Relaxed structures from a DFT study of these cases:
- an N dangling bond (backed by two Si) with S in place of the N near the interface of Si3N4 on Si(001)
- an N dangling bond (backed by two Si) near the interface of Si3N4 on Si(001)

They can include metastable forms and reference structures, such as a clean host or a free molecule. Learned potentials proposed many of the starting structures, and made any amorphous part.

A periodic cell (H17N71SSi163), relaxed in r2SCAN:
252
Lattice="11.5491 0 0 0 11.5491 0 0.5542 0.4135 28.1478" pbc="T T T"
H 7.165 2.399 0.092
N 6.853 3.381 0.08
N 11.412 4.978 0.107
Si 6.578 8.992 0.054
N 6.498 10.681 0.097
H 0.029 5.973 0.214
N 4.039 3.935 0.465
N 4.137 0.244 0.572
Si 9.72 0.411 0.817
Si 9.712 8.471 0.942
Si 9.973 4.46 1.031
Si 2.479 3.46 1.146
Si 5.627 3.775 1.24
Si 2.535 11.524 1.236
Si 2.802 7.733 1.333
Si 5.62 11.434 1.416
Si 5.197 7.86 1.561
Si 9.994 2.307 2.249
Si 2.11 5.665 2.343
Si 9.739 6.36 2.34
Si 5.847 5.811 2.523
Si 9.64 10.171 2.499
Si 5.972 1.91 2.618
Si 2.153 9.643 2.58
Si 2.261 1.804 2.71
Si 5.706 9.698 2.937
Si 8.034 2.149 3.736
Si 0.155 6.045 3.686
Si 0.21 2.127 3.821
Si 7.854 6.04 3.764
Si 0.098 9.875 3.785
Si 3.936 5.766 3.904
Si 7.819 9.841 3.955
Si 4.125 1.921 4.081
Si 3.828 9.734 4.227
Si 0.171 4.105 5.114
Si 7.919 4.074 5.118
Si 0.155 7.909 5.142
Si 0.165 0.207 5.22
Si 7.889 0.259 5.234
Si 7.841 7.875 5.238
Si 4.027 3.923 5.316
Si 3.934 7.698 5.325
Si 3.99 0.112 5.514
Si 9.817 4.056 6.52
Si 9.802 0.174 6.613
Si 2.046 4.026 6.575
Si 6.009 4.025 6.563
Si 2.007 7.839 6.618
Si 5.92 7.831 6.6
Si 9.797 7.854 6.553
Si 2.004 0.191 6.714
Si 6.005 0.179 6.691
Si 9.802 2.149 7.922
Si 9.803 5.946 7.939
Si 2.026 2.15 7.998
Si 5.968 2.142 7.984
Si 2.045 5.928 7.967
Si 5.959 5.926 7.961
Si 5.964 9.747 7.978
Si 2.055 9.754 7.988
Si 9.797 9.76 7.957
Si 7.9 2.148 9.321
Si 4 2.152 9.3
Si 7.878 5.946 9.315
Si 11.701 5.931 9.342
Si 4.001 5.953 9.289
Si 7.875 9.734 9.344
Si 4.012 9.766 9.31
Si 11.674 2.149 9.358
Si 11.705 9.739 9.361
Si 4.009 0.18 10.596
Si 7.884 0.18 10.604
Si 11.706 0.172 10.63
Si 3.992 4.068 10.684
Si 7.873 4.065 10.718
Si 11.707 4.061 10.747
Si 4.009 7.841 10.703
Si 7.865 7.815 10.744
Si 11.718 7.813 10.753
Si 5.943 0.221 11.922
Si 2.097 0.202 11.958
Si 5.908 4.085 12.045
Si 9.79 11.67 11.969
Si 2.105 4.08 12.099
Si 9.79 4.072 12.095
Si 2.113 7.83 12.124
Si 5.912 7.827 12.103
Si 9.789 7.782 12.112
Si 5.878 2.125 13.311
Si 9.802 2.058 13.267
Si 2.069 9.855 13.331
Si 5.972 9.87 13.278
Si 2.142 2.101 13.352
Si 9.791 9.757 13.356
Si 2.137 5.931 13.604
Si 5.877 5.912 13.562
Si 9.797 5.918 13.597
Si 7.85 2.02 14.526
Si 11.724 2.023 14.592
Si 4.043 10.023 14.572
Si 7.859 9.739 14.677
Si 11.704 9.779 14.715
Si 4.023 2.194 14.788
Si 7.807 5.848 14.921
Si 11.76 5.927 14.988
Si 4.023 5.929 15.116
Si 7.85 11.721 15.922
Si 4.121 8.224 15.975
Si 11.641 11.726 16.021
Si 4.013 0.282 16.124
Si 7.872 3.744 16.071
Si 11.722 3.792 16.093
Si 7.771 7.869 16.148
Si 11.84 7.98 16.248
Si 4.001 3.81 16.567
H 9.612 9.79 17.133
Si 9.682 0.682 17.284
Si 9.802 3.157 17.276
Si 9.741 8.302 17.309
Si 2.36 8.686 17.397
Si 6.03 11.706 17.385
Si 1.993 11.791 17.397
Si 5.91 8.538 17.466
Si 6.179 3.226 17.635
Si 1.817 3.316 17.726
N 6.074 10.14 18.182
N 2.113 10.252 18.259
N 6.287 1.559 18.446
N 1.634 1.647 18.475
N 2.777 7.444 18.552
N 5.666 7.385 18.743
H 6.387 6.671 18.796
N 9.817 4.01 18.862
N 6.662 4.347 18.933
N 1.353 4.539 18.93
H 11.589 7.187 18.908
H 6.809 10.104 18.901
N 4.032 5.111 19.429
Si 4.189 6.843 19.407
N 11.135 9.895 19.442
Si 9.931 11.16 19.4
Si 1.362 7.34 19.544
Si 9.828 8.717 19.614
Si 8.239 4.08 19.66
Si 11.345 4.261 19.745
Si 1.249 10.155 19.793
Si 0.79 1.374 20.042
N 8.752 10.08 20.119
N 10.676 0.876 20.222
Si 6.429 1.695 20.204
Si 5.385 4.312 20.178
Si 2.486 4.902 20.257
H 10.056 1.659 20.4
N 7.836 2.631 20.601
N 0.517 2.936 20.639
N 1.639 8.74 20.555
N 5.119 2.716 20.688
N 1.76 6.338 20.819
N 1.598 11.544 20.805
H 4.012 10.262 20.858
N 9.305 7.764 20.987
H 6.134 8.67 21.031
N 8.408 5.06 21.076
N 4.171 7.182 21.183
N 10.968 5.079 21.258
N 6.004 0.569 21.489
Si 2.593 7.732 21.53
H 6.536 5.806 21.589
Si 8.355 9.218 21.594
N 5.802 5.112 21.657
Si 9.612 6.155 21.681
N 6.629 9.223 21.73
N 3.114 4.384 21.806
N 3.999 10.401 21.871
Si 11.267 3.498 22.027
Si 8.312 3.599 21.98
Si 4.901 1.805 22.143
Si 4.306 5.713 22.208
Si 2.665 11.479 22.223
Si 5.71 10.581 22.278
N 3.188 1.58 22.353
N 9.8 2.789 22.355
H 11.602 8.766 22.488
Si 2.53 3.115 22.823
H 11.05 11.542 22.78
N 11.315 7.972 23.049
N 2.426 8.079 23.117
N 0.846 3.048 23.192
N 8.972 9.54 23.221
N 9.305 6.412 23.426
N 8.013 3.811 23.697
N 8.232 0.953 23.817
N 5.457 2.052 23.8
Si 9.826 8.09 23.833
N 2.108 10.838 23.797
N 10.905 11.513 23.789
Si 9.127 2.411 23.872
N 4.245 5.949 23.915
Si 1.116 7.434 23.931
N 6.058 10.841 23.985
N 1.376 5.791 24.084
Si 9.234 11.09 24.15
H 4.459 7.937 24.224
Si 2.682 9.251 24.315
Si 6.602 0.897 24.424
N 3.098 3.534 24.368
H 0.614 5.27 24.507
Si 8.413 5.315 24.487
Si 2.843 5.207 24.741
N 4.318 8.832 24.683
Si 12.022 2.736 24.81
Si 0.806 11.533 24.764
N 7.074 6.298 24.913
N 10.314 2.492 25.025
Si 5.515 5.64 25.024
Si 4.483 2.8 25.064
N 1.415 8.437 25.324
Si 5.566 9.793 25.274
N 1.317 1.477 25.514
N 10.098 8.411 25.555
N 5.255 4.143 25.796
N 8.805 10.867 25.817
N 11.971 4.072 25.883
N 9.119 4.825 26.024
N 11.886 10.717 26.141
N 6.59 1.03 26.168
Si 10.343 3.681 26.217
N 3.942 1.737 26.307
N 6.985 8.874 26.257
Si 11.671 9.037 26.259
Si 8.83 9.267 26.347
Si 6.761 7.121 26.427
N 2.824 5.336 26.483
N 4.743 10.599 26.5
N 5.197 6.531 26.566
Si 2.322 1.707 26.928
Si 8.005 0.397 27.019
Si 5.056 0.642 27
H 4.044 10.052 26.986
Si 4.45 5.066 27.073
Si 1.432 4.558 27.153
H 10.264 3.139 27.57
Si 8.664 4.819 27.723
Si 12.007 11.063 27.823
N 9.047 1.296 27.92
N 2.07 3.168 27.932
H 2.983 8.331 28.048
N 11.627 9.233 28.025
N 2.04 11.878 27.984
S 7.951 6.708 28.084
N 8.872 9.191 28.053

A periodic cell (H17N71SSi163), relaxed in HSE06:
252
Lattice="11.5491 0 0 0 11.5491 0 0.5542 0.4135 28.1478" pbc="T T T"
Si 6.568 8.984 0.042
H 7.171 2.404 0.095
N 6.861 3.384 0.088
N 11.423 4.96 0.125
N 6.484 10.672 0.097
H 0.016 5.959 0.204
N 4.046 3.94 0.469
N 4.131 0.24 0.575
Si 9.71 0.403 0.822
Si 9.707 8.472 0.935
Si 9.975 4.449 1.031
Si 2.489 3.461 1.149
Si 5.632 3.776 1.242
Si 2.531 11.523 1.237
Si 2.807 7.729 1.357
Si 5.612 11.427 1.416
Si 5.199 7.856 1.573
Si 9.988 2.298 2.252
Si 2.114 5.657 2.35
Si 9.741 6.356 2.333
Si 5.851 5.808 2.527
Si 9.64 10.166 2.5
Si 5.969 1.906 2.616
Si 2.158 9.644 2.59
Si 2.264 1.803 2.712
Si 5.705 9.696 2.943
Si 8.032 2.144 3.738
Si 0.156 6.04 3.686
Si 0.209 2.124 3.821
Si 7.859 6.037 3.764
Si 0.099 9.872 3.788
Si 3.939 5.764 3.907
Si 7.82 9.839 3.959
Si 4.127 1.919 4.085
Si 3.829 9.736 4.235
Si 0.17 4.103 5.115
Si 7.92 4.071 5.119
Si 0.157 7.906 5.142
Si 0.165 0.205 5.221
Si 7.891 0.257 5.238
Si 7.843 7.872 5.24
Si 4.03 3.921 5.319
Si 3.937 7.695 5.325
Si 3.992 0.113 5.521
Si 9.817 4.053 6.522
Si 9.803 0.172 6.616
Si 2.046 4.024 6.576
Si 6.011 4.024 6.565
Si 2.009 7.838 6.619
Si 5.922 7.83 6.601
Si 9.8 7.851 6.554
Si 2.004 0.191 6.717
Si 6.008 0.177 6.696
Si 9.803 2.147 7.925
Si 9.804 5.944 7.941
Si 2.027 2.15 8.001
Si 5.971 2.142 7.987
Si 2.045 5.926 7.968
Si 5.961 5.925 7.963
Si 5.966 9.745 7.98
Si 2.056 9.753 7.989
Si 9.798 9.758 7.959
Si 7.902 2.148 9.324
Si 4.001 2.151 9.301
Si 7.88 5.945 9.317
Si 11.702 5.93 9.344
Si 4.002 5.952 9.29
Si 7.877 9.732 9.347
Si 4.013 9.764 9.312
Si 11.674 2.148 9.36
Si 11.706 9.738 9.363
Si 4.011 0.179 10.597
Si 7.885 0.179 10.606
Si 11.707 0.171 10.632
Si 3.994 4.067 10.686
Si 7.875 4.064 10.72
Si 11.708 4.06 10.749
Si 4.01 7.84 10.705
Si 7.865 7.814 10.746
Si 11.719 7.812 10.756
Si 5.944 0.22 11.924
Si 2.098 0.202 11.958
Si 5.91 4.085 12.048
Si 9.791 11.67 11.971
Si 2.106 4.079 12.1
Si 9.791 4.073 12.097
Si 2.114 7.828 12.126
Si 5.913 7.825 12.107
Si 9.789 7.781 12.115
Si 5.879 2.124 13.313
Si 9.803 2.059 13.268
Si 2.069 9.854 13.332
Si 5.974 9.869 13.28
Si 2.143 2.1 13.352
Si 9.791 9.758 13.358
Si 2.138 5.929 13.605
Si 5.879 5.911 13.566
Si 9.798 5.918 13.6
Si 7.852 2.022 14.528
Si 11.725 2.024 14.592
Si 4.043 10.022 14.571
Si 7.86 9.741 14.682
Si 11.704 9.779 14.715
Si 4.023 2.192 14.789
Si 7.809 5.848 14.927
Si 11.76 5.927 14.99
Si 4.023 5.922 15.117
Si 7.852 11.725 15.925
Si 4.12 8.221 15.972
Si 11.644 11.728 16.019
Si 4.016 0.281 16.125
Si 7.87 3.741 16.077
Si 11.722 3.792 16.096
Si 7.774 7.872 16.151
Si 11.841 7.982 16.248
Si 3.999 3.805 16.569
H 9.619 9.809 17.127
Si 9.689 0.682 17.28
Si 9.802 3.153 17.281
Si 9.746 8.318 17.308
Si 2.359 8.688 17.395
Si 6.032 11.709 17.387
Si 1.994 11.792 17.395
Si 5.906 8.539 17.463
Si 6.177 3.219 17.644
Si 1.816 3.312 17.728
N 6.082 10.14 18.173
N 2.113 10.253 18.254
N 1.636 1.646 18.472
N 6.284 1.559 18.454
N 2.775 7.443 18.547
N 5.654 7.387 18.737
H 6.377 6.677 18.796
N 9.815 4.003 18.865
N 6.66 4.341 18.938
N 1.35 4.533 18.934
H 11.591 7.199 18.89
H 6.817 10.101 18.887
N 4.029 5.108 19.428
Si 4.181 6.841 19.407
N 11.145 9.889 19.436
Si 9.944 11.154 19.393
Si 1.363 7.342 19.537
Si 9.837 8.716 19.617
Si 8.238 4.077 19.664
Si 11.342 4.254 19.747
Si 1.257 10.155 19.788
Si 0.797 1.371 20.036
N 8.77 10.077 20.119
N 10.688 0.871 20.21
Si 6.425 1.706 20.21
Si 5.382 4.312 20.182
Si 2.484 4.904 20.256
H 10.07 1.65 20.407
N 1.643 8.738 20.548
N 7.833 2.637 20.609
N 0.517 2.931 20.64
N 5.116 2.718 20.697
N 1.754 6.339 20.813
N 1.608 11.543 20.799
H 4.012 10.258 20.874
N 9.312 7.767 20.991
H 6.143 8.682 21.037
N 8.409 5.061 21.078
N 4.164 7.178 21.181
N 10.965 5.071 21.259
N 6.005 0.58 21.497
Si 2.587 7.727 21.527
H 6.539 5.8 21.588
Si 8.366 9.223 21.594
N 5.798 5.116 21.654
Si 9.613 6.156 21.687
N 6.64 9.241 21.727
N 3.113 4.387 21.804
N 4.006 10.412 21.881
Si 11.267 3.494 22.027
Si 8.319 3.603 21.983
Si 4.901 1.806 22.151
Si 4.302 5.711 22.204
Si 2.667 11.485 22.223
Si 5.717 10.592 22.283
N 3.189 1.584 22.355
N 9.801 2.782 22.353
H 11.602 8.738 22.477
Si 2.53 3.119 22.822
H 11.041 11.552 22.792
N 11.314 7.956 23.05
N 2.421 8.081 23.113
N 0.849 3.056 23.192
N 8.981 9.545 23.221
N 9.296 6.417 23.428
N 8.025 3.813 23.698
N 8.233 0.957 23.833
N 5.455 2.048 23.808
Si 9.825 8.092 23.829
N 2.099 10.845 23.791
N 10.899 11.525 23.799
Si 9.134 2.412 23.875
N 4.248 5.946 23.914
Si 1.117 7.432 23.936
N 6.064 10.839 23.991
N 1.385 5.794 24.102
H 4.443 7.944 24.235
Si 9.232 11.091 24.159
Si 2.672 9.261 24.306
Si 6.603 0.895 24.433
N 3.096 3.529 24.37
H 0.628 5.272 24.531
Si 8.417 5.315 24.492
Si 2.852 5.203 24.746
N 4.307 8.844 24.683
Si 12.033 2.745 24.812
Si 0.802 11.541 24.765
N 7.074 6.286 24.928
N 10.324 2.508 25.022
Si 5.511 5.636 25.027
Si 4.48 2.793 25.068
N 1.407 8.45 25.316
Si 5.563 9.794 25.276
N 1.318 1.481 25.518
N 10.095 8.418 25.55
N 5.245 4.141 25.796
N 8.795 10.862 25.822
N 11.979 4.076 25.889
N 9.126 4.831 26.031
N 11.884 10.725 26.141
N 6.586 1.025 26.175
Si 10.35 3.686 26.221
N 3.941 1.729 26.31
N 6.979 8.868 26.264
Si 11.662 9.049 26.251
Si 8.824 9.264 26.348
Si 6.759 7.114 26.434
N 2.827 5.332 26.49
N 4.746 10.592 26.508
N 5.195 6.524 26.565
Si 2.324 1.704 26.933
Si 5.056 0.635 27.005
H 4.035 10.051 26.977
Si 7.998 11.939 27.027
Si 4.449 5.06 27.076
Si 1.44 4.55 27.161
H 10.264 3.131 27.573
Si 8.664 4.825 27.725
Si 11.998 11.065 27.823
N 9.036 1.285 27.932
N 2.083 3.165 27.938
N 11.616 9.242 28.016
N 2.031 11.88 27.991
S 7.941 6.709 28.101
H 2.988 8.326 28.073
N 8.863 9.184 28.051
